Relaxed structures from a DFT study of these cases:
- an O vacancy with added 2 H near the interface of amorphous Al2O3 on amorphous InGaZn4O7
- an O vacancy near the interface of amorphous Al2O3 on amorphous InGaZn4O7

They can include metastable forms and reference structures, such as a clean host or a free molecule. Learned potentials proposed many of the starting structures, and made any amorphous part.

A periodic cell (Al52Ga11H2In11O154Zn44, charge +4), relaxed in HSE06:
274
Lattice="11 0 0 0 11 0 0 0 25.5228" pbc="T T T"
Zn 3.529 4.339 0.024
Zn 0.592 1.385 0.2
O 5.466 3.809 0.152
O 8.608 7.77 0.189
Al 10.717 4.559 0.297
Zn 2.242 6.991 0.387
Zn 5.129 8.635 0.409
Ga 6.645 0.496 0.494
O 7.039 9.736 0.549
Zn 10.533 7.846 0.587
In 7.631 5.839 0.696
O 3.234 8.851 0.775
Zn 8.611 2.328 1.366
O 3.008 5.593 1.386
O 6.049 7.208 1.436
O 3.914 1.901 1.633
O 10.434 1.587 1.782
O 7.771 4.003 2.044
O 6.857 1.391 2.075
O 10.895 4.446 2.08
O 0.91 7.574 2.123
In 7.763 8.464 2.113
In 5.718 3.218 2.231
Zn 4.467 6.528 2.341
Zn 1.381 5.654 2.549
O 8.708 6.6 2.547
Zn 2.391 8.912 2.605
Zn 10.686 10.901 2.679
O 9.563 9.356 2.922
Ga 3.06 0.992 2.997
O 1.676 10.71 2.959
Zn 0.331 2.785 3.16
O 4.888 4.896 3.273
In 8.949 4.827 3.623
Zn 10.519 7.71 3.55
O 3.815 7.925 3.593
O 6.981 9.634 3.605
O 4.396 0.032 3.796
Zn 6.31 0.677 3.818
O 2.18 2.446 3.799
O 5.502 2.565 4.33
O 1.973 5.47 4.426
Zn 5.287 9.008 4.369
In 3.473 3.868 4.58
Ga 8.664 10.062 4.552
O 10.286 0.221 4.705
O 10.219 3.428 4.687
Zn 5.773 5.766 4.778
O 0.962 8.455 4.849
O 9.965 6.357 5.011
Zn 2.616 7.313 5.032
Zn 1.073 10.42 4.966
O 7.682 0.483 5.305
O 7.585 5.043 5.254
O 6.385 7.416 5.482
Zn 4.24 0.521 5.677
In 0.399 4.875 5.711
Ga 8.167 6.925 5.823
O 8.959 8.708 5.77
Zn 9.404 1.562 5.89
O 4.635 4.699 6.04
O 2.372 0.245 6.148
In 6.432 3.292 6.125
O 5.077 9.779 6.158
In 10.795 8.052 6.563
O 1.758 3.583 6.689
O 3.222 7.75 6.81
Zn 6.61 10.873 6.828
Zn 1.422 1.674 6.912
O 5.339 1.532 6.973
O 8.182 2.497 7.112
Zn 5.239 8.096 7.068
O 0.579 6.228 7.37
Zn 2.764 9.633 7.352
O 10.675 1.412 7.616
O 8.715 6.981 7.668
O 0.804 9.38 7.713
Zn 4.634 5.144 7.929
O 6.229 4.097 8.168
Zn 2.305 6.87 8.237
Zn 4.189 1.286 8.513
Zn 9.704 2.886 8.465
Ga 1.917 3.845 8.523
O 5.545 6.825 8.455
O 6.829 9.929 8.466
Zn 7.263 5.752 8.621
Zn 6.957 2.361 8.667
Zn 0.064 10.82 8.728
Zn 10.251 5.822 8.811
O 3.794 10.4 8.842
O 2.512 2.158 8.987
In 8.28 8.624 8.969
O 3.072 5.139 9.106
O 8.761 4.6 9.159
O 0.302 4.024 9.355
O 9.494 10.138 9.746
O 5.661 1.538 9.859
O 2.429 7.728 9.93
Zn 5.654 10.368 10.02
O 8.586 2.161 10.097
O 10.525 7.142 10.218
O 7.517 7.19 10.268
Zn 5.516 7.349 10.324
O 1.071 10.903 10.474
In 2.855 9.689 10.571
Ga 8.517 0.425 10.682
Ga 8.322 3.908 10.81
In 2.135 1.702 10.999
Ga 1.12 7.222 11.048
Zn 3.521 5.187 11.132
O 4.753 8.932 11.136
Zn 0.229 4.339 11.287
O 7.072 10.6 11.349
Ga 5.453 2.541 11.351
O 6.66 3.952 11.515
Zn 8.99 6.982 11.467
Zn 10.697 9.892 11.606
O 3.562 0.41 11.696
O 3.774 3.294 11.658
O 9.444 5.006 11.799
O 4.934 6.27 11.881
O 1.558 5.636 11.954
O 0.639 2.618 12.13
O 1.3 8.734 12.179
O 9.514 0.362 12.275
O 9.334 8.645 12.477
Zn 6.413 5.535 12.847
Zn 4.472 8.133 12.882
Zn 7.806 9.837 12.89
Ga 10.164 1.857 13.043
O 5.741 1.659 13.057
H 1.586 8.455 13.068
Al 4.222 0.546 13.315
O 8.688 2.921 13.425
Zn 9.224 4.887 13.743
Zn 4.263 3.356 13.771
Al 1.637 5.79 13.785
O 2.893 7.116 13.773
O 7.923 6.476 13.86
O 4.436 10.004 14.024
Ga 7.058 2.475 14.121
Zn 1.627 2.634 14.106
Zn 9.656 7.765 14.1
O 3.287 1.706 14.194
O 6.129 4.137 14.332
O 0.059 4.363 14.296
O 2.732 4.436 14.343
O 0.322 6.906 14.406
O 0.183 1.321 14.45
O 5.388 7.688 14.672
O 7.247 9.626 14.709
Al 3.745 7.059 15.271
Al 7.173 7.667 15.297
Al 4.999 9.415 15.573
O 7.42 1.488 15.688
O 8.961 7.98 15.946
Al 10.576 1.05 16.027
Al 10.826 3.932 15.973
Al 7.744 10.75 15.986
Al 5.977 4.669 16.08
Al 0.412 6.703 16.15
O 9.568 10.621 16.081
O 4.617 3.24 16.221
Al 3.006 4.337 16.18
O 4.395 5.671 16.22
O 1.483 3.295 16.325
O 2.072 6.088 16.258
O 3.525 8.494 16.325
O 9.811 2.594 16.479
O 6.949 6.259 16.452
O 10.182 5.469 16.665
O 5.184 10.96 16.658
O 7.528 3.993 16.808
O 6.29 8.701 16.798
O 0.524 8.323 16.899
Al 9.905 9.082 16.92
Al 4.846 1.707 17.102
O 0.831 0.802 17.22
Al 7.936 2.337 17.307
Al 8.48 5.389 17.463
Al 2.214 8.622 17.538
H 1.368 0.004 17.597
Al 1.751 2.256 17.717
O 7.615 10.828 17.785
Al 3.555 6.079 17.875
O 3.317 1.548 18.019
Al 6.436 7.336 18.01
O 3.038 4.43 18.109
Al 6.006 10.122 18.114
O 6.222 2.239 18.162
O 2.272 10.137 18.326
O 5.13 6.295 18.619
O 2.581 7.301 18.623
O 9.606 9.408 18.629
O 9.025 1.782 18.708
O 7.87 6.557 18.71
O 9.166 4.438 18.959
O 0.979 2.941 19.084
Al 8.927 0.053 19.198
Al 3.317 0.216 19.235
O 5.921 8.685 19.167
Al 10.186 3.034 19.285
O 5.069 0.055 19.407
Al 5.817 2.985 19.701
Al 2.564 4.152 19.863
O 1.163 5.413 20.017
Al 10.015 8.332 19.972
O 6.575 4.541 20.089
O 0.756 8.479 20.134
O 4.038 3.03 20.201
Al 8.309 5.498 20.167
O 10.606 0.334 20.342
Al 5.325 5.754 20.295
Al 2.005 7.072 20.345
O 9.629 6.75 20.499
O 7.775 10.862 20.522
O 2.384 0.139 20.735
O 3.633 5.523 20.677
Al 5.048 8.516 20.681
Al 0.912 10.14 20.686
Al 6.124 0.268 20.961
O 3.321 8.286 21.008
O 6.054 2.015 21.148
O 10.392 3.154 21.053
O 5.901 7.065 21.293
Al 0.452 4.588 21.399
O 9.36 9.063 21.435
Al 10.716 1.529 21.733
O 5.351 9.87 21.707
Al 4.482 2.564 21.889
O 2.075 3.87 21.863
O 8.326 5.549 22.01
O 1.829 6.655 22.139
Al 9.061 7.303 22.167
Al 8.478 10.459 22.172
O 9.235 1.129 22.542
Al 3.277 5.338 22.524
O 0.845 10.094 22.5
Al 2.389 0.287 22.566
O 4.024 1.061 22.648
O 1.151 1.648 22.806
O 4.741 4.069 22.807
Al 2.995 8.039 22.793
O 6.861 0.269 22.95
O 10.725 4.926 22.969
O 7.673 7.874 23.068
O 4.221 6.797 23.2
Al 6.012 7.176 23.171
O 10.451 7.547 23.273
O 7.537 3.367 23.402
Al 8.9 4.614 23.363
Al 5.1 10.476 23.409
Al 7.881 1.642 23.534
O 3.256 9.823 23.468
Al 10.67 9.285 23.616
Al 1.664 3.268 23.67
Al 0.8 6.38 23.668
O 9.016 9.917 23.833
Al 6.042 4.192 24.047
O 2.258 5.046 24.026
O 5.768 8.825 24.114
O 1.925 7.88 24.232
O 6.566 5.836 24.273
O 3.062 2.71 24.605
Al 7.747 8.876 24.559
O 5.056 0.399 25.045
O 0.42 3.16 25
Al 2.147 9.578 25.04
O 9.086 4.716 25.133
O 8.015 1.449 25.247
O 0.33 9.51 25.263
O 2.182 0.347 25.407
O 0.364 6.144 25.426
Al 3.636 1.362 25.502

A periodic cell (Al52Ga11H2In11O154Zn44, charge +2), relaxed in HSE06:
274
Lattice="11 0 0 0 11 0 0 0 25.5228" pbc="T T T"
Al 3.646 1.332 0.037
Zn 3.571 4.357 0.067
Zn 0.58 1.335 0.207
O 5.507 3.833 0.171
O 8.598 7.765 0.187
Al 10.709 4.569 0.326
Zn 2.263 6.967 0.363
Zn 5.12 8.64 0.375
Ga 6.657 0.49 0.503
Zn 10.54 7.9 0.479
O 7.031 9.724 0.549
In 7.608 5.832 0.685
O 3.226 8.835 0.765
Zn 8.612 2.314 1.391
O 3.003 5.605 1.421
O 6.029 7.208 1.423
O 3.96 1.865 1.687
O 10.427 1.572 1.809
O 6.872 1.371 2.093
O 7.765 3.993 2.051
O 10.872 4.473 2.109
O 0.88 7.609 2.091
In 7.75 8.463 2.114
In 5.718 3.204 2.261
Zn 4.465 6.538 2.367
Zn 1.36 5.695 2.549
O 8.667 6.595 2.554
Zn 2.375 8.917 2.59
Zn 10.672 10.908 2.75
Ga 3.053 0.98 3.037
O 9.534 9.357 2.953
O 1.665 10.704 3.005
Zn 0.323 2.798 3.158
O 4.855 4.884 3.289
Zn 10.489 7.699 3.52
In 8.922 4.826 3.629
O 3.794 7.936 3.603
O 6.965 9.621 3.621
O 4.391 0.023 3.837
O 2.17 2.456 3.792
Zn 6.303 0.68 3.852
O 5.534 2.565 4.346
O 1.938 5.486 4.425
Zn 5.28 8.994 4.397
In 3.424 3.881 4.624
Ga 8.633 10.039 4.596
O 10.188 3.419 4.681
O 10.256 0.194 4.751
Zn 5.749 5.731 4.792
O 0.912 8.428 4.844
O 9.93 6.357 5.015
Zn 2.582 7.325 5.034
Zn 1.036 10.385 5.032
O 7.667 0.47 5.345
O 7.565 5.032 5.266
O 6.336 7.389 5.494
Zn 4.222 0.478 5.72
In 0.359 4.869 5.708
O 8.888 8.684 5.833
Zn 9.384 1.584 5.917
Ga 8.109 6.883 5.866
O 4.622 4.683 6.068
O 2.351 0.235 6.163
In 6.414 3.269 6.173
O 5.102 9.762 6.19
O 1.765 3.612 6.635
In 10.743 7.997 6.559
O 3.181 7.749 6.815
Zn 6.602 10.889 6.891
O 5.319 1.52 6.977
Zn 1.464 1.69 6.976
Zn 5.19 8.077 7.091
O 8.157 2.511 7.154
O 0.523 6.193 7.386
Zn 2.709 9.624 7.395
O 10.654 1.494 7.575
O 0.736 9.394 7.632
O 8.66 6.906 7.703
Zn 4.642 5.174 7.957
O 6.215 4.108 8.198
Zn 2.255 6.85 8.242
Zn 4.207 1.252 8.532
Ga 1.914 3.89 8.479
O 5.569 6.844 8.489
Zn 9.673 2.904 8.551
O 6.812 9.998 8.56
Zn 10.975 10.856 8.598
O 2.512 2.172 8.832
Zn 6.977 2.432 8.786
Zn 7.268 5.691 8.805
O 3.76 10.384 8.849
Zn 10.204 5.769 8.888
In 8.202 8.58 8.947
O 3.067 5.154 9.085
O 0.328 4.019 9.379
O 8.74 4.533 9.383
O 9.437 10.118 9.647
O 5.623 1.555 9.921
O 2.441 7.685 9.917
O 8.538 2.111 10.113
Zn 5.638 10.396 10.135
O 10.535 7.107 10.229
O 1.053 0.012 10.253
O 7.501 7.215 10.341
Zn 5.476 7.374 10.355
In 2.758 9.685 10.567
Ga 8.458 0.371 10.665
In 2.072 1.756 10.852
Ga 8.336 3.782 11.122
Ga 1.123 7.268 11.103
O 4.693 8.966 11.146
Zn 3.416 5.225 11.215
Ga 5.296 2.652 11.335
Zn 0.212 4.454 11.331
Zn 10.719 9.857 11.303
O 3.581 3.283 11.518
O 6.549 4.004 11.489
O 7.063 10.594 11.486
O 3.477 0.447 11.648
Zn 9.007 7.065 11.553
O 9.444 5.072 11.909
O 4.879 6.294 11.902
O 0.591 2.645 12.031
O 1.284 8.851 12.019
O 1.575 5.696 12.057
O 9.604 0.279 12.15
O 9.535 8.65 12.522
Zn 6.415 5.591 12.835
Zn 4.328 8.13 12.837
Ga 10.131 1.812 12.912
O 8.52 2.728 12.944
Zn 8.081 9.809 12.926
Al 4.161 0.509 13.226
O 5.474 1.837 13.157
Zn 0.168 8.821 13.739
Zn 9.584 5.642 13.796
O 7.849 6.559 13.79
Zn 1.469 2.859 13.918
O 2.962 7.138 13.903
Ga 7.089 2.548 14.049
Al 1.664 5.851 13.992
O 4.415 10.028 14.025
Zn 4.358 3.307 14.088
O 2.996 1.444 14.23
O 0.134 6.905 14.234
O 2.773 4.332 14.285
O 0.056 4.37 14.272
O 0.089 1.494 14.394
O 6.219 4.193 14.357
O 5.541 7.831 14.669
O 7.214 9.919 14.673
H 0.609 9.872 14.781
H 2.545 0.867 14.86
Al 3.983 7.198 15.271
Al 7.439 7.544 15.257
Al 5.531 9.583 15.293
O 7.431 1.646 15.646
Al 10.568 1.072 15.981
Al 10.842 3.951 15.962
O 1.66 5.876 15.958
Al 0.078 6.811 16.026
O 9.086 7.917 15.998
O 9.484 10.691 16.048
Al 7.744 10.935 16.015
O 4.619 3.194 16.139
Al 5.974 4.695 16.093
O 4.345 5.665 16.102
Al 2.841 4.423 16.184
O 1.475 3.218 16.311
O 6.92 6.286 16.436
O 9.769 2.636 16.474
O 5.327 0.016 16.553
O 10.033 5.441 16.584
O 3.483 8.048 16.719
O 6.455 8.8 16.788
O 7.464 4.035 16.913
Al 9.936 9.176 16.873
O 0.485 8.285 16.97
O 0.748 0.663 17.123
Al 4.888 1.716 17.099
Al 7.979 2.393 17.337
Al 8.466 5.386 17.498
Al 1.649 2.014 17.61
Al 2.077 8.573 17.733
O 7.631 0.014 17.808
Al 3.593 6.35 17.754
O 3.308 1.467 17.906
O 3.065 4.649 17.99
Al 6.471 7.407 17.979
Al 6.067 10.164 18.071
O 6.203 2.288 18.177
O 5.125 6.405 18.591
O 9.581 9.466 18.614
O 7.825 6.541 18.704
O 2.39 7.157 18.709
O 2.264 9.98 18.741
O 9.059 1.867 18.762
O 1.073 2.943 18.977
O 9.221 4.482 19.01
Al 9 0.128 19.2
Al 3.349 0.271 19.236
O 5.947 8.746 19.153
O 5.101 0.1 19.338
Al 10.275 3.076 19.286
Al 2.555 4.183 19.632
Al 5.781 3.03 19.704
Al 9.998 8.444 19.997
O 3.978 3.043 20.111
O 6.538 4.583 20.097
O 1.138 5.283 20.113
Al 8.304 5.533 20.169
O 0.723 8.42 20.185
O 10.686 0.286 20.269
Al 5.286 5.807 20.252
Al 1.943 6.992 20.4
Al 1.148 10.139 20.394
O 9.505 6.877 20.47
O 7.803 10.898 20.516
O 3.617 5.496 20.679
Al 5.033 8.56 20.655
O 2.449 0.348 20.754
Al 6.135 0.309 20.898
O 3.308 8.286 21.018
O 5.957 2.035 21.14
O 10.524 3.03 21.051
O 5.881 7.104 21.274
Al 0.569 4.398 21.498
O 9.41 9.122 21.53
Al 10.792 1.386 21.733
O 5.327 9.938 21.666
Al 4.34 2.59 21.855
O 2.181 3.762 22.034
O 8.389 5.526 22.013
O 1.847 6.603 22.172
Al 9.061 7.301 22.164
Al 8.447 10.482 22.185
O 0.895 10.112 22.357
O 9.262 1.112 22.534
Al 3.295 5.3 22.549
Al 2.373 0.285 22.562
O 3.996 1.096 22.721
O 4.745 4.051 22.817
Al 3.002 8.028 22.791
O 6.863 0.297 22.95
O 1.13 1.605 22.935
O 10.769 4.849 23.003
O 7.673 7.859 23.061
O 4.229 6.787 23.205
Al 6.007 7.177 23.151
O 10.466 7.52 23.253
O 7.565 3.358 23.405
Al 8.936 4.592 23.369
Al 10.659 9.305 23.433
Al 5.088 10.529 23.387
Al 7.915 1.637 23.541
O 3.255 9.826 23.474
Al 0.812 6.356 23.678
Al 1.687 3.239 23.779
O 8.999 9.923 23.843
Al 6.053 4.175 24.034
O 2.288 5.059 24.102
O 5.771 8.845 24.082
O 1.936 7.867 24.228
O 6.565 5.829 24.251
Al 7.746 8.873 24.55
O 3.07 2.708 24.726
Al 2.139 9.573 25.019
O 5.066 0.391 25.065
O 0.427 3.151 25.088
O 9.086 4.719 25.142
O 0.32 9.541 25.12
O 8.029 1.446 25.258
O 0.353 6.149 25.432
O 2.197 0.316 25.503

A periodic cell (Al52Ga11H2In11O154Zn44, charge +2), relaxed in HSE06:
274
Lattice="11 0 0 0 11 0 0 0 25.5228" pbc="T T T"
Al 3.65 1.339 0.032
Zn 3.571 4.361 0.071
Zn 0.583 1.342 0.206
O 5.508 3.836 0.173
O 8.603 7.77 0.191
Al 10.71 4.575 0.325
Zn 2.263 6.973 0.368
Zn 5.121 8.642 0.375
Ga 6.658 0.491 0.507
Zn 10.543 7.905 0.488
O 7.031 9.725 0.551
In 7.61 5.832 0.69
O 3.228 8.842 0.767
Zn 8.615 2.313 1.394
O 3.004 5.608 1.423
O 6.027 7.21 1.421
O 3.962 1.867 1.683
O 10.43 1.571 1.807
O 6.876 1.367 2.098
O 7.769 3.989 2.052
O 10.876 4.473 2.106
O 0.881 7.609 2.099
In 7.75 8.461 2.117
In 5.725 3.201 2.263
Zn 4.469 6.535 2.371
Zn 1.362 5.693 2.553
O 8.657 6.589 2.555
Zn 2.378 8.917 2.593
Zn 10.665 10.907 2.748
Ga 3.052 0.978 3.029
O 9.535 9.353 2.957
O 1.661 10.703 3
Zn 0.323 2.798 3.158
O 4.862 4.881 3.29
Zn 10.493 7.698 3.533
In 8.923 4.822 3.635
O 3.791 7.93 3.604
O 6.964 9.62 3.622
O 4.387 0.021 3.831
O 2.172 2.454 3.785
Zn 6.301 0.674 3.856
O 5.543 2.56 4.345
O 1.945 5.475 4.427
Zn 5.282 8.982 4.395
In 3.432 3.869 4.617
Ga 8.63 10.033 4.602
O 10.194 3.419 4.678
O 10.25 0.191 4.754
Zn 5.752 5.72 4.803
O 0.911 8.425 4.856
O 9.933 6.351 5.013
Zn 2.581 7.318 5.035
Zn 1.03 10.383 5.024
O 7.568 5.02 5.274
O 7.661 0.458 5.36
O 6.342 7.383 5.493
Zn 4.209 0.47 5.715
In 0.367 4.855 5.707
O 8.893 8.679 5.836
Ga 8.115 6.876 5.865
Zn 9.385 1.546 5.957
O 4.622 4.662 6.068
O 2.339 0.226 6.159
In 6.422 3.25 6.18
O 5.086 9.753 6.178
In 10.745 7.99 6.575
O 1.754 3.585 6.654
O 3.173 7.74 6.816
Zn 6.582 10.876 6.895
O 5.309 1.511 6.969
Zn 1.449 1.661 7.001
Zn 5.186 8.079 7.096
O 8.168 2.5 7.171
O 0.536 6.175 7.378
Zn 2.697 9.614 7.385
O 10.653 1.448 7.618
O 8.676 6.898 7.699
O 0.734 9.377 7.667
Zn 4.633 5.145 7.955
O 6.221 4.095 8.201
Zn 2.263 6.836 8.248
Zn 4.212 1.248 8.535
Ga 1.913 3.868 8.494
O 5.533 6.818 8.469
O 6.758 9.942 8.545
Zn 9.693 2.872 8.587
Zn 10.977 10.814 8.682
Zn 7.01 2.436 8.808
Zn 7.268 5.677 8.795
O 3.744 10.385 8.832
O 2.506 2.149 8.859
Zn 10.215 5.733 8.859
In 8.202 8.584 8.938
O 3.067 5.131 9.101
O 0.332 3.995 9.401
O 8.748 4.519 9.398
O 9.406 10.117 9.663
O 5.632 1.569 9.913
O 2.472 7.667 9.926
O 8.56 2.103 10.154
O 10.595 7.064 10.189
Zn 5.668 10.409 10.151
O 7.469 7.17 10.274
Zn 5.448 7.352 10.325
O 1.036 10.966 10.347
In 2.783 9.677 10.551
Ga 8.491 0.359 10.724
In 2.069 1.73 10.874
Ga 8.357 3.784 11.147
Ga 1.147 7.252 11.104
O 4.723 8.96 11.128
Zn 3.424 5.221 11.228
Ga 5.313 2.664 11.329
Zn 0.214 4.459 11.345
Zn 9.013 7.029 11.425
O 6.566 4.016 11.504
Zn 10.716 9.782 11.507
O 7.044 10.657 11.533
O 3.517 0.446 11.627
O 3.598 3.285 11.55
O 9.452 5.096 11.936
O 4.88 6.306 11.937
O 1.373 8.822 12.046
O 0.609 2.654 12.056
O 1.586 5.696 12.083
O 9.62 0.265 12.214
O 9.429 8.588 12.382
Zn 6.449 5.611 12.847
Zn 4.458 8.146 12.847
Ga 10.151 1.811 12.929
Zn 8.037 9.708 12.906
O 8.551 2.743 12.954
Al 4.197 0.531 13.208
O 5.492 1.859 13.161
Zn 9.628 5.879 13.761
O 7.825 6.606 13.838
Zn 1.508 2.858 13.929
O 2.881 7.234 13.932
Ga 7.111 2.562 14.042
Al 1.613 5.802 14.021
Zn 1.343 8.742 13.985
O 4.469 10.044 13.99
Zn 4.381 3.339 14.058
O 2.997 1.421 14.211
O 2.795 4.353 14.296
O 0.115 4.477 14.263
O 0.213 7.036 14.28
O 0.123 1.506 14.412
O 6.232 4.202 14.36
H 2.492 0.772 14.726
O 5.495 7.835 14.669
O 7.233 9.841 14.701
H 1.463 9.97 14.92
Al 3.955 7.204 15.285
Al 7.428 7.595 15.295
Al 5.518 9.593 15.312
O 7.454 1.628 15.624
Al 10.846 3.981 15.936
Al 10.579 1.099 15.997
O 1.682 5.888 15.992
O 9.551 10.665 15.99
Al 7.806 10.921 15.976
O 4.607 3.205 16.132
Al 5.98 4.715 16.089
O 4.342 5.676 16.103
Al 0.093 6.83 16.056
O 9.066 7.915 16.068
Al 2.865 4.414 16.199
O 1.474 3.229 16.306
O 9.764 2.665 16.437
O 6.907 6.3 16.45
O 5.309 0.018 16.553
O 10.04 5.458 16.581
O 3.479 8.063 16.729
O 6.421 8.787 16.792
O 7.467 4.044 16.904
Al 9.922 9.177 16.909
O 0.487 8.321 16.97
Al 4.877 1.72 17.087
O 0.703 0.699 17.194
Al 7.979 2.401 17.317
Al 8.463 5.405 17.49
Al 1.648 2.037 17.623
Al 2.08 8.599 17.739
Al 3.578 6.356 17.763
O 7.662 10.996 17.767
O 3.305 1.481 17.908
O 3.076 4.649 18.004
Al 6.462 7.411 17.994
Al 6.079 10.175 18.062
O 6.205 2.286 18.159
O 5.108 6.427 18.606
O 9.589 9.482 18.636
O 9.066 1.879 18.738
O 7.82 6.547 18.711
O 2.373 7.171 18.708
O 2.268 9.998 18.748
O 1.077 2.969 18.988
O 9.222 4.494 19.004
Al 9.02 0.147 19.205
Al 3.357 0.288 19.242
O 5.968 8.764 19.162
O 5.112 0.113 19.332
Al 10.276 3.091 19.284
Al 2.555 4.191 19.649
Al 5.781 3.03 19.691
Al 10.002 8.454 20.013
O 3.981 3.043 20.114
O 6.534 4.584 20.087
O 1.136 5.301 20.117
Al 8.305 5.54 20.168
O 0.727 8.438 20.194
O 10.688 0.305 20.275
Al 5.285 5.808 20.257
Al 1.941 7.006 20.404
Al 1.151 10.158 20.399
O 9.509 6.884 20.474
O 7.813 10.917 20.51
O 3.616 5.499 20.684
Al 5.042 8.563 20.655
O 2.455 0.361 20.76
Al 6.143 0.315 20.895
O 3.316 8.29 21.017
O 5.967 2.041 21.132
O 10.516 3.045 21.051
O 5.886 7.106 21.277
Al 0.562 4.415 21.498
O 9.406 9.131 21.536
Al 10.793 1.403 21.738
O 5.333 9.945 21.663
Al 4.356 2.592 21.854
O 2.173 3.777 22.029
O 8.387 5.53 22.01
O 1.849 6.616 22.175
Al 9.062 7.305 22.168
Al 8.45 10.495 22.187
O 0.895 10.126 22.362
O 9.265 1.123 22.539
Al 2.377 0.296 22.568
Al 3.294 5.306 22.55
O 4.004 1.103 22.723
O 4.746 4.055 22.817
Al 3.006 8.034 22.792
O 6.867 0.305 22.944
O 1.134 1.618 22.934
O 10.765 4.863 23.005
O 7.676 7.861 23.068
O 4.231 6.791 23.207
Al 6.01 7.181 23.154
O 10.468 7.531 23.254
O 7.564 3.364 23.407
Al 8.932 4.6 23.371
Al 10.661 9.315 23.439
Al 5.092 10.534 23.386
Al 7.916 1.645 23.545
O 3.259 9.832 23.472
Al 0.813 6.366 23.681
Al 1.69 3.249 23.777
O 8.999 9.932 23.847
Al 6.053 4.18 24.037
O 2.288 5.066 24.102
O 5.772 8.851 24.081
O 1.94 7.874 24.231
O 6.567 5.833 24.253
Al 7.751 8.877 24.554
O 3.073 2.716 24.723
Al 2.142 9.578 25.02
O 5.071 0.396 25.063
O 0.429 3.158 25.085
O 9.087 4.724 25.143
O 0.323 9.546 25.125
O 8.028 1.449 25.26
O 0.354 6.156 25.433
O 2.2 0.324 25.495
